Relaxed surfaces of CsSeH (Pnna)

Miller indices refer to the conventional cell with roughly a = 6.1 Å, b = 18.9 Å, c = 6.2 Å. A slab's termination, or an adsorbate's site, needn't be the most stable one. Unless it was free, the lattice is the bulk crystal's, which may come from another functional.

A (001) slab (16 Cs, 16 H and 16 Se atoms), relaxed in r2SCAN:
48
Lattice="6.0911 0 0 0 19.0874 0 0 0 27.5943" pbc="T T F"
H 4.058 7.16 7.993
H 5.078 11.928 7.993
Se 4.532 2.395 9.248
Se 4.604 16.692 9.248
Cs 1.523 0 9.275
Cs 1.525 4.823 9.321
Cs 1.52 14.265 9.321
Se 4.607 7.167 9.356
Cs 1.523 9.544 9.353
Se 4.53 11.921 9.356
H 3.64 2.376 10.425
H 5.497 16.711 10.425
H 0.487 2.387 11.259
H 2.558 16.701 11.259
Cs 4.568 9.544 12.242
Cs 4.568 0 12.325
Se 1.519 2.391 12.325
Cs 4.573 4.771 12.284
Se 1.585 7.164 12.269
Se 1.46 11.923 12.269
Cs 4.563 14.317 12.284
Se 1.527 16.696 12.325
H 0.541 7.172 13.319
H 2.505 11.916 13.319
H 3.586 7.172 14.275
H 5.55 11.916 14.275
Cs 1.523 0 15.269
Se 4.564 2.391 15.27
Cs 1.528 4.771 15.311
Se 4.631 7.164 15.325
Se 4.506 11.923 15.325
Cs 1.518 14.317 15.311
Se 4.572 16.696 15.27
Cs 1.523 9.544 15.352
H 3.533 2.387 16.335
H 5.604 16.701 16.335
H 0.594 2.376 17.17
H 2.451 16.711 17.17
Se 1.561 7.167 18.239
Cs 4.568 9.544 18.241
Se 1.484 11.921 18.239
Cs 4.568 0 18.319
Se 1.487 2.395 18.346
Cs 4.571 4.823 18.273
Cs 4.566 14.265 18.273
Se 1.559 16.692 18.346
H 1.013 7.16 19.601
H 2.033 11.928 19.601

A (001) slab (16 Cs, 16 H and 16 Se atoms), relaxed in r2SCAN:
48
Lattice="6.0911 0 0 0 19.0874 0 0 0 28.7075" pbc="T T F"
Se 4.661 16.362 8.234
Cs 1.479 0.187 8.272
Se 4.534 2.148 8.404
Cs 1.609 14.483 8.439
H 3.496 2.252 9.448
H 5.472 16.646 9.434
H 2.578 16.778 10.346
H 0.615 2.419 10.384
Cs 4.55 4.699 10.987
Se 1.532 11.976 11.06
Se 1.45 7.193 11.217
Cs 4.522 9.503 11.252
Se 1.549 16.717 11.407
Cs 4.603 0.065 11.455
Se 1.541 2.293 11.529
Cs 4.602 14.464 11.581
H 2.42 12.101 12.233
H 0.545 7.188 12.384
H 3.52 7.116 13.191
H 5.574 11.924 13.221
Cs 1.496 4.787 14.182
Se 4.531 7.189 14.272
Cs 1.508 9.548 14.296
Se 4.529 11.93 14.269
Cs 1.537 0.004 14.411
Se 4.608 2.386 14.439
Se 4.606 16.733 14.436
Cs 1.55 14.331 14.525
H 3.563 2.38 15.486
H 5.617 16.659 15.517
H 2.5 16.731 16.323
H 0.626 2.557 16.475
Cs 4.535 4.92 17.127
Se 1.504 11.837 17.178
Se 1.497 7.174 17.301
Cs 4.534 9.609 17.252
Se 1.595 16.736 17.491
Cs 4.614 19.047 17.456
Se 1.514 2.432 17.647
Cs 4.587 14.243 17.72
H 2.431 11.963 18.323
H 0.468 7.234 18.361
H 3.665 7.102 19.273
H 5.641 11.796 19.259
Cs 1.436 4.939 20.268
Se 4.603 11.692 20.304
Cs 1.567 9.731 20.435
Se 4.476 6.819 20.473

A (100) slab (16 Cs, 16 H and 16 Se atoms), relaxed in r2SCAN:
48
Lattice="6.1175 0 0 0 19.0874 0 0 0 27.4906" pbc="T T F"
H 0.971 11.924 7.988
H 2.087 16.707 7.988
Se 1.585 2.374 9.204
Cs 4.588 4.772 9.249
Se 1.474 7.17 9.204
Cs 4.62 0.036 9.271
Cs 4.556 9.507 9.271
Se 1.601 11.944 9.315
Cs 4.588 14.316 9.298
Se 1.458 16.687 9.315
H 2.477 2.362 10.38
H 0.582 7.182 10.38
H 5.606 11.915 11.23
H 3.57 16.716 11.23
Se 4.67 2.389 12.226
Cs 1.529 4.772 12.217
Se 4.506 7.155 12.226
Cs 1.571 9.552 12.237
Cs 1.529 14.316 12.249
Cs 1.488 19.079 12.237
Se 4.567 11.932 12.285
Se 4.609 16.699 12.285
H 3.578 2.375 13.225
H 5.598 7.168 13.225
H 0.519 11.919 14.266
H 2.54 16.712 14.266
Se 1.508 2.388 15.205
Cs 4.588 4.772 15.241
Se 1.55 7.155 15.205
Cs 4.63 0.008 15.254
Cs 4.547 9.535 15.254
Se 1.611 11.933 15.264
Cs 4.588 14.316 15.274
Se 1.447 16.699 15.264
H 2.548 2.371 16.26
H 0.511 7.173 16.26
H 5.536 11.905 17.111
H 3.641 16.726 17.111
Se 4.66 2.401 18.175
Cs 1.529 4.772 18.192
Se 4.517 7.143 18.175
Cs 1.561 9.58 18.219
Cs 1.529 14.316 18.242
Cs 1.497 19.051 18.219
Se 4.644 11.917 18.287
Se 4.533 16.714 18.287
H 4.03 2.38 19.502
H 5.146 7.164 19.502

A (141) slab (32 Cs, 32 H and 32 Se atoms), relaxed in r2SCAN:
96
Lattice="8.6328 0 0 -0.0747 25.7377 0 0 0 28.1034" pbc="T T F"
H 6.468 4.441 7.982
H 6.414 23.748 7.983
H 0.663 10.475 9.238
H 0.638 16.91 9.242
H 3.487 23.31 9.239
Se 2.075 4.025 9.321
H 3.552 4.042 9.262
Cs 4.228 7.362 9.344
Se 6.401 10.408 9.271
Se 2.137 10.477 9.334
Cs 4.209 13.728 9.32
Se 6.375 16.842 9.27
Se 2.114 16.896 9.323
Se 2.011 23.322 9.306
Cs 4.287 0.845 9.422
Cs 8.615 0.847 9.356
Se 6.445 3.99 9.378
Cs 8.61 7.288 9.389
Cs 8.59 13.723 9.393
Cs 4.226 20.078 9.389
Cs 8.551 20.151 9.356
Se 6.386 23.293 9.378
H 6.46 9.612 10.513
H 6.432 16.054 10.517
H 2.116 2.148 11.43
H 2.069 21.44 11.401
Cs 8.594 4.363 12.434
Se 2.122 7.618 12.437
Se 2.11 14.054 12.435
Cs 4.198 17.222 12.443
Cs 4.219 23.624 12.447
Se 2.133 1.108 12.491
Se 6.405 1.113 12.502
H 7.884 1.116 12.506
Cs 4.309 4.334 12.464
Se 6.491 7.536 12.511
H 5.013 7.56 12.485
Cs -0.023 10.783 12.458
Cs 4.255 10.796 12.456
H 4.995 14.006 12.464
Se 6.473 13.967 12.489
Cs -0.022 17.192 12.477
Se 2.08 20.421 12.482
Se 6.344 20.413 12.478
H 7.822 20.404 12.487
Cs 8.561 23.639 12.457
H 2.151 6.588 13.5
H 2.13 13.043 13.516
H 6.391 18.486 14.588
H 6.37 24.941 14.604
Cs 4.287 1.457 15.639
H 0.712 4.675 15.598
Se 2.19 4.679 15.602
Se 6.463 4.683 15.613
Cs 8.593 7.89 15.646
H 0.698 11.125 15.617
Se 2.177 11.115 15.625
Se 6.441 11.107 15.622
Cs 8.543 14.337 15.627
H 3.526 17.522 15.64
Se 2.048 17.561 15.614
Cs 4.265 20.733 15.648
Cs 8.544 20.746 15.646
Se 2.029 23.993 15.593
H 3.507 23.969 15.618
Cs 0.002 1.428 15.669
Cs 4.301 7.905 15.656
Cs 4.323 14.307 15.66
Se 6.411 17.474 15.669
Se 6.398 23.91 15.666
H 6.479 3.643 16.673
H 6.452 10.089 16.703
H 2.088 15.474 17.586
H 2.06 21.916 17.59
Se 2.15 1.801 18.726
Cs 4.309 4.946 18.681
Cs 8.613 4.944 18.748
Se 2.135 8.235 18.725
Cs -0.03 11.378 18.748
Cs 4.295 11.451 18.714
Cs 8.563 17.805 18.711
Cs 8.544 24.241 18.715
H 5.044 1.749 18.841
Se 6.52 1.766 18.782
Se 6.51 8.206 18.798
Se 6.407 14.633 18.78
Se 2.146 14.686 18.833
Cs 4.311 17.801 18.784
Se 2.12 21.121 18.832
Se 6.383 21.052 18.769
Cs 4.292 24.167 18.76
H 5.033 8.219 18.865
H 7.883 14.619 18.861
H 7.858 21.053 18.865
H 2.127 1.35 20.122
H 2.106 7.781 20.121

A (011) slab (32 Cs, 32 H and 32 Se atoms), relaxed in r2SCAN:
96
Lattice="12.1822 0 0 0 20.0438 0 0 0 28.0313" pbc="T T F"
Cs 7.531 3.07 8.44
Cs 10.743 13.092 8.44
Se 4.668 0.925 8.976
Se 10.437 1.012 8.973
Se 1.423 10.947 8.976
Se 7.836 11.034 8.973
Cs 4.561 8.864 9.591
Cs 1.53 18.886 9.591
Cs 10.705 8.617 9.717
Cs 7.568 18.639 9.717
H 3.652 1.334 9.962
H 2.439 11.356 9.962
H 9.532 1.207 10.127
H 8.741 11.229 10.127
Se 7.571 6.305 10.163
Se 10.702 16.327 10.163
Se 1.493 6.394 10.419
Se 4.598 16.416 10.419
H 0.679 1.651 10.821
H 5.412 11.673 10.821
H 6.514 1.49 10.961
H 11.76 11.512 10.961
Cs 10.855 4.01 11.184
Cs 4.334 4.056 11.19
Cs 7.418 14.032 11.184
Cs 1.757 14.078 11.19
H 6.644 6.532 11.289
H 11.629 16.554 11.289
H 0.596 6.747 11.538
H 5.495 16.769 11.538
Se 1.55 1.779 12.004
Se 7.558 1.843 11.956
Se 4.541 11.801 12.004
Se 10.715 11.865 11.956
H 9.621 6.924 12.261
H 3.566 6.995 12.271
H 8.652 16.946 12.261
H 2.525 17.017 12.271
Cs 1.55 9.581 12.613
Cs 7.586 9.589 12.56
Cs 4.541 19.603 12.613
Cs 10.687 19.611 12.56
Se 4.628 7.294 13.262
Se 10.623 7.285 13.288
Se 1.463 17.316 13.262
Se 7.651 17.307 13.288
Cs 7.601 4.98 13.928
Cs 10.672 15.002 13.928
Cs 1.51 5.042 14.103
Cs 4.581 15.064 14.103
Se 4.531 2.737 14.743
Se 1.56 12.759 14.743
Se 10.719 2.728 14.77
Se 7.555 12.75 14.77
Cs 7.641 0.441 15.418
Cs 10.632 10.463 15.418
Cs 1.495 0.433 15.471
Cs 4.596 10.455 15.471
H 9.657 3.027 15.76
H 3.53 3.098 15.771
H 8.616 13.049 15.76
H 2.561 13.12 15.771
Se 7.641 8.242 16.027
Se 10.633 18.264 16.027
Se 1.467 8.178 16.075
Se 4.624 18.2 16.075
H 6.687 3.275 16.493
H 11.586 13.297 16.493
H 0.553 3.49 16.742
H 5.538 13.512 16.742
Cs 4.764 6.012 16.847
Cs 10.425 5.966 16.841
Cs 1.327 16.034 16.847
Cs 7.848 15.988 16.841
H 0.422 8.531 17.07
H 5.669 18.553 17.07
H 6.77 8.371 17.211
H 11.503 18.393 17.211
Se 7.584 3.628 17.613
Se 10.689 13.65 17.613
Se 1.48 3.716 17.868
H 3.441 8.814 17.904
Se 4.611 13.738 17.868
H 2.65 18.836 17.904
H 9.744 8.688 18.069
H 8.53 18.71 18.069
Cs 4.614 1.405 18.314
Cs 1.477 11.427 18.314
Cs 10.652 1.158 18.44
Cs 7.621 11.18 18.44
Se 4.346 9.01 19.059
Se 10.759 9.097 19.055
Se 1.745 19.032 19.059
Se 7.514 19.119 19.055
Cs 1.44 6.952 19.591
Cs 4.651 16.974 19.591

A (010) slab (8 Cs, 8 H and 8 Se atoms), relaxed in r2SCAN:
24
Lattice="6.0911 0 0 0 6.1175 0 0 0 35.4674" pbc="T T F"
Cs 1.485 1.435 8.794
H 2.712 3.768 10.546
Se 4.532 1.403 10.635
H 5.29 2.666 10.561
Se 1.462 4.546 10.632
Cs 1.517 1.542 13.04
Cs 4.577 4.59 12.976
H 5.56 0.505 15.378
Se 4.532 1.568 15.37
Se 1.489 4.555 15.368
H 2.528 5.609 15.376
Cs 1.522 1.57 17.737
Cs 4.569 4.548 17.73
H 3.563 0.508 20.092
Se 4.602 1.562 20.099
Se 1.559 4.549 20.098
H 0.531 5.613 20.089
Cs 4.574 4.576 22.427
Cs 1.514 1.528 22.491
Se 4.629 1.571 24.835
Se 1.559 4.714 24.833
H 3.379 2.349 24.922
H 0.801 3.452 24.906
Cs 4.606 4.682 26.674

A (001) slab (24 Cs, 24 H and 24 Se atoms), relaxed in r2SCAN with the first 28 atoms held:
72
Lattice="6.0911 0 0 0 19.0874 0 0 0 33.7118" pbc="T T F"
H 0.536 7.17 13.287
H 2.51 11.917 13.287
H 3.581 7.17 14.308
H 5.555 11.917 14.308
Cs 1.523 0 15.28
Se 4.616 2.387 15.289
Cs 1.522 4.772 15.327
Cs 1.523 14.316 15.327
Se 4.521 16.701 15.289
Se 4.616 7.157 15.364
Cs 1.523 9.544 15.373
Se 4.521 11.931 15.364
H 3.581 2.374 16.346
H 5.555 16.714 16.346
H 0.536 2.374 17.366
H 2.51 16.714 17.366
Se 1.57 7.157 18.347
Cs 4.568 9.544 18.339
Se 1.475 11.931 18.347
Cs 4.568 0 18.432
Se 1.57 2.387 18.423
Cs 4.568 4.772 18.385
Cs 4.569 14.316 18.385
Se 1.475 16.701 18.423
H 0.536 7.17 19.404
H 2.51 11.917 19.404
H 3.581 7.17 20.425
H 5.555 11.917 20.425
H 4.05 7.157 8.007
H 5.086 11.93 8.007
Cs 1.523 0 9.284
Se 4.533 2.394 9.263
Cs 1.527 4.821 9.322
Cs 1.523 9.544 9.34
Cs 1.518 14.267 9.322
Se 4.603 16.694 9.263
Se 4.612 7.163 9.364
Se 4.525 11.924 9.364
H 3.638 2.382 10.438
H 5.499 16.705 10.438
H 0.49 2.387 11.279
H 2.556 16.7 11.279
Cs 4.568 0 12.341
Se 1.526 2.392 12.339
Cs 4.574 4.769 12.301
Se 1.596 7.165 12.256
Cs 4.568 9.544 12.252
Se 1.45 11.923 12.256
Cs 4.563 14.319 12.301
Se 1.519 16.696 12.339
Cs 1.523 0 21.37
Se 4.572 2.392 21.372
Cs 1.528 4.769 21.41
Cs 1.517 14.319 21.41
Se 4.565 16.696 21.372
Se 4.641 7.165 21.456
Cs 1.523 9.544 21.459
Se 4.495 11.923 21.456
H 3.535 2.387 22.433
H 5.601 16.7 22.433
H 0.592 2.382 23.274
H 2.454 16.705 23.274
Se 1.566 7.163 24.348
Se 1.479 11.924 24.348
Cs 4.568 0 24.428
Se 1.488 2.394 24.449
Cs 4.573 4.821 24.39
Cs 4.568 9.544 24.371
Cs 4.564 14.267 24.39
Se 1.558 16.694 24.449
H 1.005 7.157 25.705
H 2.041 11.93 25.705

A (100) slab (24 Cs, 24 H and 24 Se atoms), relaxed in r2SCAN with the first 28 atoms held:
72
Lattice="6.1175 0 0 0 19.0874 0 0 0 33.5817" pbc="T T F"
H 3.569 2.374 13.209
H 5.607 7.17 13.209
H 0.51 11.917 14.281
H 2.548 16.714 14.281
Se 1.491 2.387 15.22
Se 1.567 7.157 15.22
Cs 4.634 0 15.268
Cs 4.588 4.772 15.269
Cs 4.542 9.544 15.268
Se 1.567 11.931 15.316
Cs 4.588 14.316 15.268
Se 1.491 16.701 15.316
H 2.548 2.374 16.255
H 0.51 7.17 16.255
H 5.607 11.917 17.327
H 3.569 16.714 17.327
Cs 1.483 0 18.314
Se 4.626 2.387 18.266
Cs 1.529 4.772 18.314
Se 4.55 7.157 18.266
Cs 1.576 9.544 18.314
Cs 1.529 14.316 18.313
Se 4.55 11.931 18.361
Se 4.626 16.701 18.361
H 3.569 2.374 19.301
H 5.607 7.17 19.301
H 0.51 11.917 20.372
H 2.548 16.714 20.372
H 0.954 11.917 8.023
H 2.104 16.715 8.023
Se 1.586 2.37 9.22
Se 1.473 7.174 9.22
Cs 4.623 0.04 9.286
Cs 4.588 4.772 9.258
Cs 4.553 9.504 9.286
Se 1.6 11.944 9.342
Cs 4.588 14.316 9.315
Se 1.458 16.687 9.342
H 2.489 2.371 10.388
H 0.57 7.173 10.388
H 5.597 11.916 11.248
H 3.579 16.715 11.248
Se 4.674 2.387 12.227
Cs 1.529 4.772 12.238
Se 4.502 7.157 12.227
Cs 1.567 9.548 12.256
Se 4.557 11.933 12.302
Cs 1.529 14.316 12.273
Se 4.619 16.699 12.302
Cs 1.492 19.083 12.256
Cs 4.626 0.004 21.326
Se 1.498 2.389 21.279
Cs 4.588 4.772 21.309
Se 1.56 7.155 21.279
Cs 4.551 9.54 21.326
Cs 4.588 14.316 21.343
Se 1.616 11.93 21.355
Se 1.443 16.701 21.355
H 2.539 2.372 22.333
H 0.52 7.172 22.333
H 5.547 11.915 23.194
H 3.629 16.716 23.194
Se 4.659 2.4 24.24
Se 4.517 7.144 24.24
Cs 1.529 4.772 24.267
Cs 1.564 9.584 24.295
Cs 1.529 14.316 24.324
Cs 1.494 19.047 24.295
Se 4.644 11.913 24.362
Se 4.532 16.718 24.362
H 4.013 2.373 25.559
H 5.163 7.171 25.559
